Relaxed point defects in V2SiO7 (Pa-3)

Each is one defect in a periodic cell, named by the atoms that it adds and removes. Nearby atoms may have rearranged, and its site needn't be the most stable one. Unless it was free, the lattice is the bulk crystal's, which may come from another functional.

One interstitial Na atom (NaO56Si8V16, net moment 1 μB), relaxed in r2SCAN with the lattice free:
81
Lattice="-8.1476 -0.0106 -8.125 0.0259 8.1289 -8.1404 8.1659 -8.1318 -0.0289" pbc="T T T"
O -4.877 3.497 -14.843
O 0.622 -0.46 -14.735
O -0.773 3.385 -13.613
V 1.001 -0.963 -13.173
V -5.079 3.016 -13.246
O 0.578 -2.577 -12.974
O 2.644 -0.756 -12.859
O -6.671 3.25 -12.751
O -4.015 3.981 -12.248
Si 0.057 4.018 -12.191
Si -4.044 8.111 -12.206
O 0.062 -0.007 -12.04
O -2.587 0.888 -11.78
O -1.422 4.89 -11.742
O -3.47 -1.424 -11.353
O -3.605 6.599 -11.402
O -0.462 2.609 -11.26
V -3.029 5.023 -11.229
V -1.038 1.025 -11.13
O 3.257 0.484 -10.803
O 0.819 -3.676 -10.717
O -4.861 0.518 -10.748
O -3.219 4.497 -9.644
O -1.036 0.503 -9.524
V 1.051 -3.009 -9.187
V 2.903 1.001 -9.219
O 0.542 -1.402 -9.143
V -5.015 0.965 -9.129
Na 5.666 1.43 -9.066
V 1.015 4.995 -9.142
O 3.631 2.595 -9.024
O -4.663 2.602 -8.934
O 0.445 6.545 -8.818
O 2.656 -3.179 -8.696
O 1.279 0.956 -8.726
O 2.626 4.883 -8.677
O -6.558 0.618 -8.552
Si 4.105 -4.065 -8.165
O -3.883 0.021 -8.166
Si -0.03 -0.027 -8.157
O 0.038 3.844 -8.249
Si 4.086 4.039 -8.179
O 3.918 -0.008 -8.147
O 0.032 -3.864 -8.018
O 6.572 -0.571 -7.859
O -0.448 -6.548 -7.585
O -2.562 -4.881 -7.619
O -1.371 -1.006 -7.571
O -2.624 3.148 -7.643
O 4.715 -2.652 -7.376
O -3.592 -2.62 -7.297
V 5.036 -0.978 -7.198
O -0.584 1.34 -7.164
V -0.94 -5.001 -7.126
V -2.996 -1.059 -7.104
V -1.026 2.973 -7.14
O 0.989 -0.615 -6.815
O 3.242 -4.538 -6.681
O 4.9 -0.543 -5.565
O -0.806 3.638 -5.607
O -3.185 -0.524 -5.511
V 1.096 -1.128 -5.215
V 3.098 -5.068 -5.086
O 0.545 -2.709 -5.009
O 3.5 1.408 -4.953
O 3.708 -6.63 -4.915
O 2.631 -0.907 -4.558
O 1.504 -4.98 -4.535
O -0.017 -0.073 -4.342
O 4.069 -3.997 -4.078
Si 4.099 -0.006 -4.107
Si 0.009 4.068 -4.099
O 6.71 -3.263 -3.582
O -2.584 0.742 -3.425
O -0.539 2.55 -3.391
V -0.906 0.919 -3.242
V 5.121 -3.029 -3.071
O 0.861 -3.484 -2.648
O -0.556 0.474 -1.65
O 4.937 -3.539 -1.472
Si 0.008 -0.022 -0.03
